Relaxed crystal structures

Cu2ZnSiTe2S2 (C2), relaxed in r2SCANh:
{"group": "C2", "cell": {"a": 12.424, "b": 5.598, "c": 5.567, "beta": 115.28}, "sites": [["Cu", "4c", 0.2495, 0, 0.3063], ["Zn", "2a", 0, 0.4759, 0], ["Si", "2b", 0, 0.0398, 0.5], ["Te", "4c", 0.133, 0.7699, 0.8695], ["S", "4c", 0.1179, 0.2446, 0.3824]]}

Li2Ge2Te3 (R-3m), relaxed in r2SCANh:
{"group": "R-3m", "cell": {"a": 4.366, "c": 31.938}, "sites": [["Li", "6c", 0, 0, 0.139], ["Ge", "6c", 0, 0, 0.3854], ["Te", "3a", 0, 0, 0], ["Te", "6c", 0, 0, 0.2277]]}

Li2Ge2Te3 (Cm), relaxed in r2SCANh:
{"group": "Cm", "cell": {"a": 7.983, "b": 4.341, "c": 10.957, "beta": 105.4}, "sites": [["Li", "2a", 0.139, 0, 0.417], ["Li", "2a", 0.8713, 0, 0.5943], ["Ge", "2a", 0.4498, 0, 0.1622], ["Ge", "2a", 0.6792, 0, 0.8502], ["Te", "2a", 0.0144, 0, 0.0076], ["Te", "2a", 0.7761, 0, 0.3294], ["Te", "2a", 0.2214, 0, 0.6877]]}

Li2Sn2Te3 (R-3m), relaxed in r2SCANh:
{"group": "R-3m", "cell": {"a": 4.562, "c": 33.386}, "sites": [["Li", "6c", 0, 0, 0.1384], ["Sn", "6c", 0, 0, 0.3875], ["Te", "3a", 0, 0, 0], ["Te", "6c", 0, 0, 0.2232]]}

Li2Sn2TeSe2 (R-3m), relaxed in r2SCANh:
{"group": "R-3m", "cell": {"a": 4.351, "c": 32.135}, "sites": [["Li", "6c", 0, 0, 0.1387], ["Sn", "6c", 0, 0, 0.3928], ["Te", "3a", 0, 0, 0], ["Se", "6c", 0, 0, 0.2195]]}

Li2CaSn2Te4 (R3m), relaxed in r2SCANh:
{"group": "R3m", "cell": {"a": 4.541, "c": 44.531}, "sites": [["Li", "3a", 0, 0, 0.9363], ["Li", "3a", 0, 0, 0.3116], ["Ca", "3a", 0, 0, 0.5403], ["Sn", "3a", 0, 0, 0.7085], ["Sn", "3a", 0, 0, 0.1236], ["Te", "3a", 0, 0, -0.0002], ["Te", "3a", 0, 0, 0.416], ["Te", "3a", 0, 0, 0.832], ["Te", "3a", 0, 0, 0.2482]]}

Li2CaSnGeTe4 (Cm), relaxed in r2SCANh:
{"group": "Cm", "cell": {"a": 7.867, "b": 4.477, "c": 14.76, "beta": 99.58}, "sites": [["Li", "2a", 0.9353, 0, 0.8059], ["Li", "2a", 0.3284, 0, 0.9341], ["Ca", "2a", 0.5406, 0, 0.6134], ["Ge", "2a", 0.7689, 0, 0.1168], ["Sn", "2a", 0.1572, 0, 0.3556], ["Te", "2a", 0.0115, 0, -0.0007], ["Te", "2a", 0.4233, 0, 0.2291], ["Te", "2a", 0.8292, 0, 0.4855], ["Te", "2a", 0.2467, 0, 0.74]]}

Li4CaSn2Ge2Te7 (C2/m), relaxed in r2SCANh:
{"group": "C2/m", "cell": {"a": 7.91, "b": 4.45, "c": 25.434, "beta": 90.04}, "sites": [["Li", "4i", 0.0107, 0, 0.3889], ["Li", "4i", 0.331, 0, 0.4623], ["Ca", "2a", 0, 0, 0], ["Ge", "4i", 0.3868, 0, 0.1393], ["Sn", "4i", 0.7044, 0, 0.2759], ["Te", "4i", 0.6675, 0, 0.073], ["Te", "4i", 0.0079, 0, 0.204], ["Te", "4i", 0.3355, 0, 0.3511], ["Te", "2c", 0, 0, 0.5]]}

Li2CaTe2 (P-3m1), relaxed in r2SCANh:
{"group": "P-3m1", "cell": {"a": 4.556, "c": 7.434}, "sites": [["Ca", "1a", 0, 0, 0], ["Li", "2d", "1/3", "2/3", 0.6256], ["Te", "2d", "1/3", "2/3", 0.2467]]}

Li2CaSnGeTe4 (Cm), relaxed in HSEsol:
{"group": "Cm", "cell": {"a": 7.669, "b": 4.414, "c": 14.657, "beta": 100.15}, "sites": [["Li", "2a", 0.9353, 0, 0.8059], ["Li", "2a", 0.3048, 0, 0.932], ["Ca", "2a", 0.535, 0, 0.6114], ["Ge", "2a", 0.1019, 0, 0.3687], ["Sn", "2a", 0.694, 0, 0.1305], ["Te", "2a", -0.0037, 0, 0.0001], ["Te", "2a", 0.4131, 0, 0.2572], ["Te", "2a", 0.8237, 0, 0.481], ["Te", "2a", 0.2463, 0, 0.7387]]}

Li2MgSnGeTe4 (R3m), relaxed in HSEsol:
{"group": "R3m", "cell": {"a": 4.349, "c": 42.367}, "sites": [["Li", "3a", 0, 0, 0.9339], ["Li", "3a", 0, 0, 0.309], ["Mg", "3a", 0, 0, 0.5382], ["Sn", "3a", 0, 0, 0.7117], ["Ge", "3a", 0, 0, 0.1268], ["Te", "3a", 0, 0, 0.0004], ["Te", "3a", 0, 0, 0.4226], ["Te", "3a", 0, 0, 0.8328], ["Te", "3a", 0, 0, 0.2433]]}

Li2CaSnGeTe3Se (R3m), relaxed in HSEsol:
{"group": "R3m", "cell": {"a": 4.33, "c": 42.737}, "sites": [["Li", "3a", 0, 0, 0.9343], ["Li", "3a", 0, 0, 0.3084], ["Ca", "3a", 0, 0, 0.5433], ["Sn", "3a", 0, 0, 0.7111], ["Ge", "3a", 0, 0, 0.1264], ["Te", "3a", 0, 0, -0.0004], ["Te", "3a", 0, 0, 0.4215], ["Te", "3a", 0, 0, 0.8316], ["Se", "3a", 0, 0, 0.2482]]}

NaLiSn2Te3 (R3m), relaxed in HSEsol:
{"group": "R3m", "cell": {"a": 4.557, "c": 35.643}, "sites": [["Li", "3a", 0, 0, 0.1387], ["Na", "3a", 0, 0, 0.88], ["Sn", "3a", 0, 0, 0.404], ["Sn", "3a", 0, 0, 0.6375], ["Te", "3a", 0, 0, 0.0247], ["Te", "3a", 0, 0, 0.2578], ["Te", "3a", 0, 0, 0.7945]]}

NaLiSn2Te3 (P63mc), relaxed in r2SCANh:
{"group": "P6_3mc", "cell": {"a": 4.557, "c": 23.398}, "sites": [["Li", "2b", "1/3", "2/3", 0.34], ["Na", "2b", "1/3", "2/3", 0.9415], ["Sn", "2a", 0, 0, 0.0954], ["Sn", "2b", "1/3", "2/3", 0.7557], ["Te", "2b", "1/3", "2/3", 0.5283], ["Te", "2b", "1/3", "2/3", 0.1887], ["Te", "2a", 0, 0, 0.3581]]}

KLiSn2Te3 (P63mc), relaxed in HSEsol:
{"group": "P6_3mc", "cell": {"a": 4.561, "c": 24.241}, "sites": [["Li", "2b", "1/3", "2/3", 0.294], ["K", "2b", "1/3", "2/3", 0.9124], ["Sn", "2a", 0, 0, 0.0727], ["Sn", "2b", "1/3", "2/3", 0.7221], ["Te", "2b", "1/3", "2/3", 0.5096], ["Te", "2b", "1/3", "2/3", 0.1583], ["Te", "2a", 0, 0, 0.315]]}

KLiSn2Te3 (P63mc), relaxed in r2SCANh:
{"group": "P6_3mc", "cell": {"a": 4.608, "c": 24.642}, "sites": [["Li", "2b", "1/3", "2/3", 0.2875], ["K", "2b", "1/3", "2/3", 0.904], ["Sn", "2a", 0, 0, 0.0632], ["Sn", "2b", "1/3", "2/3", 0.7137], ["Te", "2b", "1/3", "2/3", 0.5006], ["Te", "2b", "1/3", "2/3", 0.1508], ["Te", "2a", 0, 0, 0.3077]]}

KLiSn2Te3 (P63/mmc), relaxed in r2SCANh:
{"group": "P6_3/mmc", "cell": {"a": 4.625, "c": 24.79}, "sites": [["K", "2a", 0, 0, 0], ["Li", "2c", "1/3", "2/3", 0.25], ["Sn", "4f", "1/3", "2/3", 0.6573], ["Te", "4f", "1/3", "2/3", 0.0947], ["Te", "2b", 0, 0, 0.25]]}

KLiSn2Te3 (P4/nmm), relaxed in r2SCANh:
{"group": "P4/nmm", "origin": 2, "cell": {"a": 4.586, "c": 21.852}, "sites": [["Li", "2a", 0.75, 0.25, 0], ["K", "2c", 0.25, 0.25, 0.8762], ["Sn", "2c", 0.25, 0.25, 0.2842], ["Sn", "2c", 0.25, 0.25, 0.5819], ["Te", "2c", 0.25, 0.25, 0.0747], ["Te", "2c", 0.25, 0.25, 0.7162], ["Te", "2c", 0.25, 0.25, 0.4196]]}

KLiSn2Te3 (Pmn21), relaxed in r2SCANh:
{"group": "Pmn2_1", "cell": {"a": 4.579, "b": 20.893, "c": 4.753}, "sites": [["Li", "2a", 0, 0.0001, 0.5], ["K", "2a", 0, 0.8736, -0.003], ["Sn", "2a", 0, 0.2694, 0.2189], ["Sn", "2a", 0, 0.5845, 0.2302], ["Te", "2a", 0, 0.0768, 0.0017], ["Te", "2a", 0, 0.7245, 0.318], ["Te", "2a", 0, 0.4108, 0.3125]]}
